Relaxed point defects in Si4SeS7 (C2)

Each is one defect in a periodic cell, named by the atoms that it adds and removes. Nearby atoms may have rearranged, and its site needn't be the most stable one. Unless it was free, the lattice is the bulk crystal's, which may come from another functional.

One S vacancy (S27Se4Si16, charge +2), relaxed in r2SCAN+rVV10:
47
Lattice="9.4585 0 0.0027 0 9.8427 0 -2.3638 0 12.0307" pbc="T T T"
Se 7.319 3.087 0.011
Se 2.037 3.356 0.083
S 9.326 5.704 0.183
Se 6.719 8.368 0.211
Se 2.56 7.893 0.345
Si 3.502 2.027 1.193
Si 5.87 4.358 1.201
Si 8.076 6.956 1.306
Si 1.174 9.389 1.289
S 2.393 0.754 2.549
S 4.733 3.138 2.548
S 7.006 5.606 2.563
S -0.153 8.235 2.793
S 8.296 1.734 3.245
S 5.882 9.077 3.438
S 3.575 6.608 3.53
S 1.178 4.211 3.562
Si 7.881 9.622 3.99
Si 0.025 2.807 4.692
Si 4.806 7.794 4.832
Si 2.41 5.416 4.886
S 8.016 4.062 5.725
S 1.333 1.666 5.885
S 1.085 6.62 6.045
S 6.128 6.625 6.034
S 3.663 9.167 5.99
S 3.635 4.108 6.053
S 8.023 9.231 6.063
Si 0.047 0.524 7.093
Si 2.431 7.862 7.149
Si 4.757 5.497 7.197
Si 7.478 3.286 7.539
S 1.21 9.148 8.408
S 3.601 6.703 8.545
S -1.123 1.707 8.565
S 5.929 4.216 8.569
S 2.305 3.214 9.401
S 4.691 0.711 9.518
S -0.09 5.688 9.58
S 7.035 8.078 9.565
Si 3.454 1.988 10.763
Si 1.173 4.409 10.798
Si -1.261 6.905 10.936
Si 5.862 9.338 10.858
S 2.127 0.738 11.857
S 2.45 5.669 11.939
S -2.303 0.747 12.012

One S vacancy (S27Se4Si16, charge -2), loosely relaxed in r2SCAN+rVV10:
47
Lattice="9.4585 0 0.0027 0 9.8427 0 -2.3638 0 12.0307" pbc="T T T"
Se 7.394 2.938 0.135
Se 2.636 7.894 0.096
Se 2.111 3.345 0.165
Se 6.807 8.292 0.154
Si 3.555 1.957 1.246
Si 1.194 9.229 1.242
Si 5.951 4.286 1.253
Si 8.233 6.916 1.26
S 2.349 0.696 2.498
S 7.112 5.572 2.524
S 4.799 3.069 2.599
S 0.005 8.057 2.593
S 5.7 9.081 3.302
S 3.428 6.601 3.385
S 1.146 4.191 3.571
S 8.524 1.458 3.755
Si 4.644 7.943 4.572
Si 2.326 5.473 4.789
Si 0.036 2.891 4.913
Si 7.712 0.205 5.429
S 3.329 9.203 5.742
S 8.116 4.214 5.874
S 3.649 4.266 5.948
S 5.988 6.887 5.914
S 0.968 6.611 5.984
S 6.015 1.433 6.241
S 1.444 2.026 6.249
Si 2.242 7.958 7.036
Si -0.127 0.845 7.109
Si 4.757 5.649 7.107
Si 7.09 2.929 7.226
S 0.968 9.146 8.299
S 5.909 4.387 8.422
S 3.497 6.838 8.422
S -1.074 2.026 8.696
S 7.064 8.047 9.432
S 4.712 0.68 9.509
S 2.397 3.175 9.465
S -0.002 5.6 9.532
Si 3.533 1.933 10.809
Si 1.218 4.362 10.821
Si -1.22 6.858 10.796
Si 5.921 9.267 10.793
S -2.195 0.646 11.909
S 2.188 0.699 11.892
S 6.918 5.644 11.947
S 2.538 5.58 11.965

One S vacancy (S27Se4Si16, charge +1, atomic moments summing to 0.5 μB), loosely relaxed in r2SCAN+rVV10:
47
Lattice="9.4585 0 0.0027 0 9.8427 0 -2.3638 0 12.0307" pbc="T T T"
Se 7.307 3.082 0.01
Se 2.031 3.376 0.111
S 9.296 5.705 0.125
Se 6.715 8.378 0.19
Se 2.55 7.906 0.341
Si 3.498 2.029 1.202
Si 5.871 4.353 1.211
Si 8.074 6.956 1.278
Si 1.156 9.394 1.283
S 2.393 0.747 2.547
S 4.743 3.124 2.56
S 7.014 5.612 2.551
S -0.163 8.212 2.741
S 8.458 1.643 3.157
S 3.577 6.593 3.548
S 5.878 9.113 3.46
S 1.181 4.188 3.608
Si 7.895 9.625 3.992
Si -0.077 2.844 4.735
Si 4.805 7.8 4.844
Si 2.437 5.372 4.914
S 7.644 3.73 5.561
S 1.252 1.821 6.025
S 6.143 6.656 6.026
S 8.205 9.099 5.991
S 3.601 9.165 5.952
S 3.71 4.097 6.056
S 1.094 6.551 6.072
Si -0.014 0.568 7.161
Si 4.833 5.48 7.231
Si 2.415 7.848 7.151
Si 7.877 3.589 7.684
S 1.203 9.137 8.405
S -1.327 1.58 8.51
S 3.625 6.719 8.529
S 6.002 4.291 8.579
S 2.283 3.234 9.41
S 4.671 0.726 9.505
S 7.027 8.092 9.547
S -0.066 5.732 9.604
Si 3.439 1.999 10.755
Si 1.165 4.422 10.816
Si 5.855 9.354 10.834
Si -1.274 6.933 10.929
S 2.112 0.75 11.852
S -2.291 0.753 11.978
S 2.447 5.671 11.962

One S vacancy (S27Se4Si16, charge -1, atomic moments summing to 0.4 μB), loosely relaxed in r2SCAN+rVV10:
47
Lattice="9.4585 0 0.0027 0 9.8427 0 -2.3638 0 12.0307" pbc="T T T"
Se 2.656 7.864 0.033
Se 7.391 2.911 0.099
Se 2.1 3.31 0.145
Se 6.808 8.255 0.197
Si 3.55 1.94 1.23
Si 5.959 4.262 1.226
Si 1.234 9.19 1.205
Si 8.264 6.871 1.251
S 2.407 0.622 2.492
S 7.121 5.546 2.515
S 4.788 3.067 2.58
S 0.063 8.011 2.571
S 1.178 4.266 3.537
S 3.611 6.72 3.458
S 8.399 1.663 3.623
S 6.066 9.124 3.708
Si 2.373 5.552 4.755
Si 4.776 7.95 4.816
Si 0.022 2.981 4.874
Si 7.53 0.482 5.25
S 0.989 6.743 5.857
S 3.471 9.234 5.927
S 3.578 4.294 5.983
S 8.215 4.298 5.984
S 5.899 1.648 6.106
S 1.389 1.889 6.075
S 6.04 6.818 6.12
Si -0.23 0.801 6.959
Si 2.227 7.965 7.061
Si 7.075 2.993 7.22
Si 4.694 5.604 7.221
S 0.846 9.146 8.211
S 5.856 4.306 8.494
S 3.39 6.794 8.485
S -1.167 1.895 8.602
S 2.355 3.107 9.439
S 4.696 0.619 9.507
S -0.027 5.547 9.498
S 7.023 8.007 9.452
Si 3.523 1.898 10.785
Si 1.205 4.324 10.795
Si -1.227 6.81 10.776
Si 5.908 9.243 10.818
S -2.195 0.623 11.916
S 2.2 0.671 11.903
S 2.544 5.543 11.924
S 6.932 5.595 11.94

One Se vacancy (S28Se3Si16, charge +2), relaxed in r2SCAN+rVV10:
47
Lattice="9.4585 0 0.0027 0 9.8427 0 -2.3638 0 12.0307" pbc="T T T"
S 4.626 5.702 0.009
Se 6.768 8.231 0.207
S 0.317 5.879 0.334
Si 3.446 1.996 1.216
Si 5.862 4.407 1.184
Si 8.234 7.022 1.398
Si 0.408 0.153 2.076
S 4.705 3.165 2.51
S 7.093 5.598 2.524
S 2.402 0.71 2.637
S -0.059 8.079 2.877
S 8.453 1.599 3.25
S 1.286 4.24 3.475
S 3.562 6.711 3.456
S 5.889 9.12 3.505
Si 0.19 2.919 4.732
Si 7.139 0.447 4.764
Si 2.437 5.496 4.817
Si 4.761 7.838 4.83
S 8.312 4.187 5.739
S 5.881 1.816 5.756
S 1.416 1.655 5.886
S 3.596 4.161 5.984
S 6.101 6.631 5.964
S 1.114 6.658 6.022
S -1.122 9.069 5.977
S 3.65 9.16 6.054
Si 7.177 2.934 7.042
Si 0.073 0.555 7.133
Si 4.773 5.474 7.156
Si 2.438 7.849 7.191
S -1.114 1.791 8.43
S 6.016 4.18 8.37
S 1.233 9.148 8.444
S 3.611 6.646 8.549
S 6.958 8.098 9.434
S 2.305 3.175 9.469
S 0.01 5.714 9.481
S 4.707 0.693 9.592
Si -1.557 6.612 10.519
Si 3.448 1.953 10.84
Si 1.143 4.367 10.83
Si 5.85 9.312 10.93
S -1.971 0.362 11.992
S 2.169 0.662 11.981
Se -0.392 3.201 12.003
Se 4.971 3.171 12.009

One Se vacancy (S28Se3Si16, charge -2), loosely relaxed in r2SCAN+rVV10:
47
Lattice="9.4585 0 0.0027 0 9.8427 0 -2.3638 0 12.0307" pbc="T T T"
S 4.47 0.651 0.041
Se 7.33 2.842 0.164
Se 2.073 3.368 0.242
Se 6.936 8.288 0.197
Si 1.679 8.463 0.546
Si 8.354 6.727 1.082
Si 5.955 4.302 1.259
Si 3.466 1.967 1.451
S 0.411 7.613 2.195
S 7.169 5.557 2.474
S 4.785 3.219 2.642
S 2.398 0.867 2.736
S 8.316 1.793 3.493
S 3.513 6.809 3.478
S 1.157 4.316 3.595
S 5.912 9.226 3.577
Si 7.084 0.669 4.837
Si 0.024 2.985 4.844
Si 2.335 5.619 4.828
Si 4.702 7.965 4.834
S 5.758 1.887 5.979
S -1.165 4.309 6.015
S 3.487 4.3 6.029
S 6.014 6.718 5.965
S 1.026 6.829 6
S 1.307 1.794 6.059
S 8.223 9.209 6.062
S 3.558 9.262 6.06
Si -0.042 0.663 7.238
Si 7.075 3.034 7.187
Si 4.697 5.59 7.194
Si 2.346 7.967 7.217
S 5.883 4.303 8.452
S 1.152 9.229 8.507
S -1.237 1.859 8.573
S 3.519 6.766 8.561
S 6.926 7.965 9.29
S 4.637 0.664 9.569
S 2.294 3.148 9.573
S 0.064 5.767 9.638
Si -1.404 6.93 10.849
Si 6.028 9.258 10.769
Si 3.41 1.838 10.904
Si 1.151 4.426 10.928
S 6.717 5.429 11.603
S -1.87 0.356 11.795
S 2.519 5.642 12.019

One Se vacancy (S28Se3Si16, charge +1, atomic moments summing to 0.5 μB), loosely relaxed in r2SCAN+rVV10:
47
Lattice="9.4585 0 0.0027 0 9.8427 0 -2.3638 0 12.0307" pbc="T T T"
S 4.599 0.667 0.018
Se 1.972 3.233 0.03
Se 6.889 8.065 0.08
S 0.747 6.353 0.468
Si 3.456 2.01 1.224
Si 5.881 4.439 1.171
Si 8.386 6.982 1.36
Si 0.413 0.153 2.069
S 4.732 3.189 2.509
S 7.161 5.596 2.487
S 2.402 0.716 2.645
S -0.187 8.175 2.959
S 8.438 1.623 3.285
S 3.527 6.718 3.446
S 1.254 4.238 3.486
S 5.875 9.117 3.494
Si 0.165 2.917 4.749
Si 7.13 0.439 4.759
Si 2.408 5.5 4.811
Si 4.74 7.837 4.812
S 5.87 1.802 5.758
S 8.304 4.181 5.782
S 1.387 1.65 5.911
S 6.077 6.609 5.929
S 3.57 4.16 5.969
S 1.094 6.66 6.023
S -1.17 9.069 6.021
S 3.635 9.148 6.054
Si 7.155 2.915 7.052
Si 4.755 5.466 7.14
Si 0.048 0.546 7.162
Si 2.422 7.84 7.198
S 5.967 4.149 8.354
S -1.135 1.791 8.452
S 3.605 6.633 8.539
S 1.222 9.136 8.456
S 7.098 8.165 9.411
S 2.299 3.132 9.505
S -0.018 5.652 9.482
S 4.712 0.678 9.579
Si -1.915 6.261 10.389
Si 3.486 1.935 10.849
Si 1.102 4.383 10.804
Si 5.928 9.252 10.837
S -2.044 0.442 12.024
Se 4.983 3.222 11.979
S 2.253 5.7 12.03

One Se vacancy (S28Se3Si16, charge -1, atomic moments summing to 0.5 μB), loosely relaxed in r2SCAN+rVV10:
47
Lattice="9.4585 0 0.0027 0 9.8427 0 -2.3638 0 12.0307" pbc="T T T"
Se 7.309 2.932 0.089
Se 6.845 8.21 0.127
Se 2.073 3.256 0.152
S 4.782 5.625 0.154
Si 1.394 8.729 0.77
Si 3.5 1.82 1.23
Si 8.281 6.762 1.169
Si 5.908 4.244 1.311
S 2.434 0.447 2.353
S 0.211 7.807 2.369
S 7.122 5.517 2.533
S 4.74 2.978 2.583
S 8.305 1.818 3.481
S 3.557 6.744 3.483
S 1.186 4.294 3.581
S 5.929 9.212 3.57
Si 7.104 0.656 4.834
Si 0.007 3.01 4.84
Si 2.365 5.58 4.843
Si 4.731 7.941 4.831
S 1.321 1.807 6.006
S 5.786 1.866 5.995
S -1.165 4.325 6.023
S 3.533 4.279 6.044
S 6.043 6.733 5.997
S 1.051 6.789 6.009
S 8.266 9.195 6.034
S 3.552 9.251 6.006
Si -0.007 0.659 7.203
Si 7.096 3.03 7.198
Si 4.728 5.585 7.209
Si 2.369 7.96 7.198
S 5.919 4.306 8.477
S 1.186 9.237 8.477
S -1.182 1.855 8.557
S 3.553 6.785 8.559
S 7.012 8.003 9.4
S 4.697 0.701 9.485
S 2.32 3.273 9.527
S 0.109 5.925 9.779
Si 3.451 1.904 10.774
Si 5.94 9.266 10.77
Si 1.16 4.453 10.951
Si -1.347 7.044 11.019
S 2.162 0.6 11.835
S 6.895 5.479 11.828
S -2.095 0.498 11.886

One Si vacancy (S28Se4Si15, charge -4), loosely relaxed in r2SCAN+rVV10:
47
Lattice="9.4585 0 0.0027 0 9.8427 0 -2.3638 0 12.0307" pbc="T T T"
S 4.639 0.701 0.175
Se 7.033 8.274 0.219
Se 2.186 3.361 0.323
Si 6.08 4.319 1.07
Si 8.511 6.948 1.39
Si 3.592 2.005 1.536
S 7.17 5.547 2.405
S 4.96 3.312 2.569
S 2.584 0.955 2.903
S 0.132 7.785 2.856
S 8.335 1.711 3.442
S 3.435 6.826 3.423
S 1.093 4.293 3.534
S 5.893 9.144 3.542
Si 7.071 0.6 4.772
Si -0.018 2.954 4.795
Si 2.226 5.652 4.751
Si 4.651 7.92 4.798
S 5.722 1.846 5.874
S 3.404 4.298 5.944
S 8.206 4.272 5.932
S 5.95 6.661 5.94
S 0.963 6.797 6.029
S 8.171 9.16 6.042
S 1.245 1.789 6.058
S 3.524 9.208 6.059
Si 7.024 2.974 7.12
Si -0.108 0.624 7.207
Si 4.619 5.53 7.153
Si 2.297 7.928 7.223
S 5.799 4.214 8.391
S -1.332 1.799 8.524
S 3.483 6.713 8.548
S 1.077 9.19 8.487
S 6.993 7.875 9.388
S 4.538 0.49 9.514
S -0.109 5.341 9.477
S 2.275 2.964 9.558
Si -1.111 6.851 10.814
Si 6.126 9.326 10.803
Si 3.519 1.773 10.886
Si 1.183 4.322 10.856
S -1.982 0.713 11.581
S 2.628 5.597 11.796
S 6.987 5.629 11.95
Se 0.355 7.946 11.88
Se 5.139 2.9 12.006

One Si vacancy (S28Se4Si15, charge -3, atomic moments summing to 0.6 μB), loosely relaxed in r2SCAN+rVV10:
47
Lattice="9.4585 0 0.0027 0 9.8427 0 -2.3638 0 12.0307" pbc="T T T"
S 9.412 5.619 0.018
S 4.713 0.687 0.196
Se 6.988 8.214 0.19
Se 2.162 3.241 0.254
Si 6.048 4.364 1.107
Si 8.493 6.975 1.435
Si 3.598 1.973 1.532
S 7.147 5.574 2.437
S 4.934 3.308 2.563
S 2.583 0.895 2.862
S 0.08 7.88 2.863
S 8.338 1.717 3.436
S 3.434 6.826 3.436
S 1.112 4.301 3.536
S 5.902 9.153 3.539
Si 7.087 0.601 4.774
Si -0.01 2.96 4.785
Si 2.258 5.628 4.774
Si 4.659 7.936 4.796
S 5.742 1.848 5.882
S 8.227 4.278 5.935
S 5.961 6.681 5.938
S 1.261 1.788 6.036
S 3.433 4.288 5.957
S 0.977 6.791 6.021
S 3.532 9.225 6.054
S 8.186 9.167 6.057
Si 7.035 2.99 7.119
Si -0.081 0.635 7.203
Si 4.639 5.546 7.153
Si 2.311 7.933 7.203
S 5.825 4.24 8.394
S -1.298 1.824 8.525
S 3.487 6.72 8.543
S 1.113 9.204 8.477
S 6.922 7.789 9.346
S 4.635 0.53 9.542
S 2.296 2.969 9.533
S -0.076 5.406 9.514
Si -1.214 6.819 10.772
Si 6.072 9.209 10.786
Si 3.529 1.796 10.888
Si 1.173 4.277 10.862
S -1.872 0.418 11.649
S 2.527 5.61 11.831
Se 0.132 8.197 11.802
Se 5.11 3.003 11.961

One Si vacancy (S28Se4Si15, charge -5, atomic moments summing to 0.3 μB), relaxed in r2SCAN+rVV10:
47
Lattice="9.4585 0 0.0027 0 9.8427 0 -2.3638 0 12.0307" pbc="T T T"
S 4.656 0.703 0.212
Se 7.014 8.259 0.218
Se 2.186 3.325 0.328
Si 6.074 4.338 1.079
Si 8.512 6.959 1.385
Si 3.603 2.007 1.569
S 7.18 5.565 2.405
S 4.977 3.308 2.582
S 0.112 7.831 2.829
S 2.58 0.947 2.91
S 3.445 6.824 3.447
S 8.332 1.709 3.45
S 1.091 4.296 3.583
S 5.882 9.148 3.571
Si 2.259 5.646 4.749
Si 7.089 0.603 4.752
Si -0.013 2.926 4.777
Si 4.643 7.914 4.792
S 5.734 1.819 5.883
S 3.426 4.293 5.934
S 8.235 4.254 5.938
S 5.964 6.694 5.953
S 0.981 6.776 6.029
S 8.188 9.149 6.018
S 1.26 1.787 6.06
S 3.527 9.213 6.057
Si 7.037 2.962 7.094
Si 4.631 5.547 7.125
Si -0.102 0.619 7.174
Si 2.31 7.919 7.195
S 5.817 4.227 8.375
S -1.325 1.785 8.505
S 3.489 6.704 8.532
S 1.087 9.183 8.466
S 6.967 7.861 9.377
S 4.491 0.456 9.53
S -0.11 5.339 9.487
S 2.303 3 9.577
Si -1.116 6.86 10.788
Si 6.074 9.299 10.789
Si 3.517 1.777 10.906
Si 1.172 4.326 10.883
S -2.061 0.712 11.58
Se 0.35 7.988 11.821
S 2.544 5.626 11.866
Se 5.13 2.91 12.01
S 7.018 5.639 11.956

One interstitial S atom (S29Se4Si16, charge -2), loosely relaxed in r2SCAN+rVV10:
49
Lattice="9.4585 0 0.0027 0 9.8427 0 -2.3638 0 12.0307" pbc="T T T"
S 9.184 0.395 0.123
Se 7.343 3.019 0.091
Se 1.99 3.163 0.102
Se 2.567 7.931 0.098
S 4.69 5.515 0.228
Si 3.488 1.854 1.198
S 6.601 8.219 1.151
Si 1.076 9.093 1.319
Si 5.903 4.182 1.376
Si 8.149 6.832 1.579
S 2.291 0.601 2.484
S 4.706 2.911 2.621
S 7.226 5.227 2.71
S 0.131 7.854 2.802
S 3.675 6.765 3.338
S 8.381 1.847 3.586
S 1.283 4.351 3.681
S 5.917 9.29 3.787
Si 7.166 0.657 4.913
Si 0.136 3.084 4.878
Si 2.734 5.786 5.002
Si 4.579 7.64 5.07
S 3.688 4.134 5.91
S 1.115 6.784 5.984
S 6.287 6.754 5.951
S 3.618 9.296 5.994
S 1.409 1.859 6.097
S 5.908 1.875 6.127
S -1.048 4.343 6.116
S -1.082 9.231 6.119
Si 4.721 5.69 6.886
Si 2.433 7.98 7.122
Si 0.093 0.698 7.279
Si 7.172 3.107 7.301
S 5.948 4.411 8.436
S 3.586 6.717 8.427
S 1.291 9.247 8.517
S -1.085 1.891 8.644
S 7.266 8.173 9.314
S 4.85 0.958 9.387
S 2.347 3.259 9.508
S -0.048 5.592 9.624
Si 5.833 9.23 10.522
Si 3.526 1.968 10.766
Si -1.296 6.907 10.812
Si 1.137 4.338 10.927
Se 4.13 7.796 10.992
S 2.251 0.651 11.864
S 6.746 5.801 11.966

One interstitial S atom (S29Se4Si16, charge -3, atomic moments summing to 0.3 μB), loosely relaxed in r2SCAN+rVV10:
49
Lattice="9.4585 0 0.0027 0 9.8427 0 -2.3638 0 12.0307" pbc="T T T"
S 9.176 0.394 0.121
Se 7.335 3.041 0.07
Se 1.999 3.157 0.099
Se 2.545 7.952 0.095
S 4.687 5.528 0.229
Si 3.517 1.867 1.189
S 6.626 8.203 1.155
Si 1.06 9.104 1.347
Si 5.883 4.175 1.376
Si 8.179 6.816 1.626
S 2.286 0.603 2.448
S 4.708 2.905 2.593
S 7.229 5.242 2.691
S 0.131 7.869 2.808
S 3.676 6.763 3.334
S 8.38 1.847 3.584
S 1.29 4.348 3.682
S 5.917 9.289 3.793
Si 7.168 0.656 4.908
Si 0.137 3.082 4.87
Si 2.737 5.783 4.993
Si 4.579 7.635 5.065
S 3.692 4.131 5.903
S 1.118 6.779 5.981
S 6.287 6.751 5.95
S 3.618 9.29 5.993
S 1.407 1.856 6.095
S 5.911 1.873 6.125
S -1.044 4.338 6.117
S -1.081 9.231 6.118
Si 4.72 5.687 6.883
Si 2.436 7.971 7.121
Si 0.093 0.696 7.279
Si 7.173 3.103 7.301
S 5.947 4.408 8.43
S 3.587 6.708 8.423
S 1.292 9.242 8.511
S -1.085 1.887 8.643
S 7.256 8.171 9.327
S 4.835 0.956 9.376
S 2.337 3.267 9.507
S -0.061 5.593 9.627
Si 5.828 9.252 10.523
Si 3.502 1.983 10.785
Si -1.301 6.899 10.828
Si 1.151 4.333 10.955
Se 4.14 7.803 11.01
S 2.254 0.644 11.854
S 6.753 5.798 11.984

One interstitial Se atom (S28Se5Si16, charge -2), loosely relaxed in r2SCAN+rVV10:
49
Lattice="9.4585 0 0.0027 0 9.8427 0 -2.3638 0 12.0307" pbc="T T T"
Se 2.749 7.959 0.042
S 4.975 0.881 0.076
Se 6.848 8.123 0.144
Se 2.156 3.215 0.167
S 0.047 5.594 0.251
Se 7.693 2.798 1.112
Si 1.267 9.237 1.191
Si 3.664 2.011 1.317
Si 8.292 6.927 1.388
Si 6.042 4.274 1.567
S 2.461 0.646 2.484
S 0.052 8.189 2.626
S 6.982 5.863 2.722
S 4.628 3.228 2.809
S 3.429 6.736 3.459
S 1.056 4.244 3.615
S 5.841 9.233 3.649
S 8.265 1.686 3.695
Si 2.239 5.553 4.82
Si 4.614 7.938 4.81
Si -0.083 2.955 5.025
Si 7.033 0.629 5.108
S 3.411 4.257 6.001
S 5.895 6.711 5.966
S 0.937 6.765 5.98
S 3.407 9.213 5.983
S 1.291 1.782 6.12
S 5.588 1.801 6.103
S 8.22 4.343 6.098
S 8.097 9.029 6.21
Si 7.331 2.633 6.992
Si -0.369 0.845 7.101
Si 4.615 5.534 7.191
Si 2.202 7.967 7.219
S 5.891 4.319 8.299
S 1.047 9.217 8.443
S 3.416 6.733 8.522
S -1.302 1.818 8.792
S 2.143 2.922 9.313
S 4.581 0.273 9.395
S 7.077 7.819 9.514
S 0.028 5.499 9.624
Si 3.634 1.9 10.487
Se 5.341 3.352 10.836
Si 1.278 4.196 10.821
Si 5.926 9.134 10.768
Si -1.148 6.76 10.92
S -2.213 0.588 11.848
S 2.71 5.308 11.958

One interstitial Se atom (S28Se5Si16, charge -3, atomic moments summing to 0.3 μB), loosely relaxed in r2SCAN+rVV10:
49
Lattice="9.4585 0 0.0027 0 9.8427 0 -2.3638 0 12.0307" pbc="T T T"
Se 2.736 7.97 0.036
S 4.976 0.885 0.073
Se 6.852 8.107 0.132
Se 2.172 3.204 0.167
S 0.042 5.586 0.26
Se 7.661 2.821 1.12
Si 1.237 9.229 1.185
Si 3.679 2.008 1.346
Si 8.311 6.943 1.401
Si 6.005 4.299 1.622
S 2.468 0.65 2.445
S 0.061 8.195 2.606
S 6.976 5.857 2.706
S 4.62 3.219 2.816
S 3.423 6.737 3.451
S 1.055 4.244 3.613
S 5.847 9.233 3.646
S 8.273 1.677 3.688
Si 2.24 5.552 4.811
Si 4.616 7.936 4.794
Si -0.081 2.948 5.015
Si 7.041 0.628 5.101
S 3.411 4.26 5.999
S 5.894 6.71 5.956
S 0.942 6.762 5.979
S 3.41 9.21 5.972
S 1.293 1.78 6.117
S 5.595 1.8 6.098
S 8.225 4.336 6.092
S 8.098 9.028 6.21
Si 7.339 2.627 6.987
Si -0.363 0.841 7.101
Si 4.622 5.534 7.187
Si 2.21 7.965 7.214
S 5.891 4.32 8.291
S 1.053 9.216 8.434
S 3.423 6.736 8.516
S -1.295 1.816 8.788
S 2.151 2.934 9.323
S 4.585 0.279 9.384
S 7.073 7.813 9.522
S 0.031 5.503 9.631
Si 3.631 1.885 10.49
Si 1.277 4.207 10.837
Si 5.937 9.127 10.789
Se 5.33 3.344 10.86
Si -1.168 6.766 10.951
S -2.223 0.598 11.841
S 2.7 5.311 11.979

One interstitial Si atom (S28Se4Si17, charge +4), loosely relaxed in r2SCAN+rVV10:
49
Lattice="9.4585 0 0.0027 0 9.8427 0 -2.3638 0 12.0307" pbc="T T T"
S 0.221 0.663 0.009
Se 2.725 7.932 0.034
Se 7.356 2.952 0.066
Se 2.124 3.453 0.104
Se 6.916 8.69 0.494
Si 3.539 2.096 1.23
Si 7.894 0.968 1.279
Si 5.908 4.44 1.342
Si 8.383 6.95 1.429
Si 1.437 9.147 1.385
S 2.438 0.77 2.552
S 4.775 3.188 2.619
S 7.127 5.677 2.615
S 0.166 8.088 2.742
S 7.985 1.688 3.266
S 3.49 6.614 3.442
S 1.194 4.215 3.484
S 5.734 9.052 3.517
Si 6.901 0.411 4.807
Si 2.342 5.47 4.835
Si 4.627 7.756 4.842
Si 0.179 3.064 4.904
S 8.082 4.16 5.698
S 1.283 1.546 5.755
S 5.676 1.725 5.913
S 8.224 9.033 5.882
S 3.48 4.133 6.019
S 0.979 6.608 6.006
S 5.99 6.607 5.995
S 3.483 9.102 6.005
Si -0.067 0.496 7.091
Si 7.022 2.889 7.094
Si 4.668 5.447 7.191
Si 2.3 7.799 7.182
S -1.143 1.802 8.407
S 5.936 4.184 8.418
S 1.105 9.125 8.413
S 3.509 6.657 8.557
S 4.706 0.699 9.434
S 2.366 3.236 9.359
S 7.066 8.081 9.443
S -0.019 5.651 9.505
Si 3.401 1.93 10.645
Si 5.925 9.324 10.681
Si 1.26 4.458 10.774
Si -1.202 6.873 10.813
S 2.179 0.769 11.914
S 2.721 5.657 11.865
S 6.836 5.733 11.961

One interstitial Si atom (S28Se4Si17, charge +3, atomic moments summing to 0.6 μB), loosely relaxed in r2SCAN+rVV10:
49
Lattice="9.4585 0 0.0027 0 9.8427 0 -2.3638 0 12.0307" pbc="T T T"
S 0.087 0.583 0.012
Se 2.071 3.302 0.05
Se 7.32 2.867 0.086
Se 2.658 7.83 0.054
Se 6.811 8.351 0.212
Si 3.479 1.957 1.197
Si 5.856 4.307 1.315
Si 8.268 6.829 1.288
Si 1.314 9.075 1.321
Si 7.724 0.819 1.4
S 2.364 0.646 2.519
S 4.694 3.074 2.591
S 7.087 5.561 2.555
S -0.028 8.046 2.639
S 8.129 1.868 3.416
S 1.21 4.307 3.505
S 3.539 6.729 3.461
S 5.834 9.209 3.553
Si 0.114 3.07 4.828
Si 2.377 5.561 4.841
Si 4.692 7.886 4.848
Si 6.995 0.579 4.871
S 1.341 1.743 5.88
S 8.214 4.286 5.858
S -1.163 9.166 5.936
S 5.749 1.83 6.014
S 3.551 4.242 6.013
S 1.037 6.725 6.013
S 6.049 6.73 6.002
S 3.534 9.215 6.01
Si 0.011 0.624 7.143
Si 7.104 3.01 7.165
Si 4.73 5.554 7.19
Si 2.357 7.909 7.189
S 1.171 9.211 8.448
S -1.12 1.859 8.493
S 5.961 4.297 8.458
S 3.549 6.74 8.559
S 4.716 0.65 9.401
S 2.38 3.151 9.358
S 7.119 8.061 9.399
S -0.009 5.587 9.467
Si 5.888 9.216 10.649
Si 3.408 1.835 10.65
Si 1.205 4.338 10.743
Si -1.229 6.788 10.767
S 2.155 0.657 11.878
S 2.611 5.527 11.874
S 6.849 5.6 11.898

S in place of one Si atom (S29Se4Si15, charge +2), relaxed in r2SCAN+rVV10:
48
Lattice="9.4585 0 0.0027 0 9.8427 0 -2.3638 0 12.0307" pbc="T T T"
Se 6.853 8.117 0.062
Se 3.17 7.131 0.284
S 9.163 0.842 0.409
Si 3.485 1.924 1.133
Si 8.301 6.841 1.212
S 1.087 9.337 1.159
Si 5.807 4.359 1.265
S 2.232 0.653 2.492
S 4.597 3.155 2.534
S 7.022 5.636 2.499
S 0.137 8.043 2.585
S 8.241 1.862 3.491
S 1.17 4.319 3.568
S 3.599 6.731 3.555
S 5.917 9.205 3.583
Si -0.01 3.028 4.841
Si 7.094 0.648 4.857
Si 2.376 5.553 4.879
Si 4.776 7.93 4.902
S 1.326 1.792 5.95
S 5.769 1.848 6.01
S -1.174 4.338 6.021
S 1.056 6.78 6.008
S -1.18 9.17 6.016
S 3.579 9.255 6.035
S 3.54 4.236 6.053
S 6.088 6.727 6.066
Si 0.02 0.634 7.17
Si 7.095 3.022 7.181
Si 4.74 5.549 7.209
Si 2.391 7.945 7.192
S -1.167 1.83 8.524
S 5.915 4.27 8.49
S 1.219 9.226 8.471
S 3.564 6.756 8.56
S 2.287 2.971 9.279
S -0.128 5.475 9.334
S 4.812 0.677 9.538
S -1.866 8.398 9.847
Si 1.054 4.164 10.529
Si 3.413 1.833 10.716
Si -0.992 6.697 10.877
Si 5.961 9.334 10.917
S 2.388 5.58 11.665
Se 4.797 3.249 11.865
S 7.007 5.565 11.943
S 2.239 0.574 11.977
Se -0.343 3.164 11.978
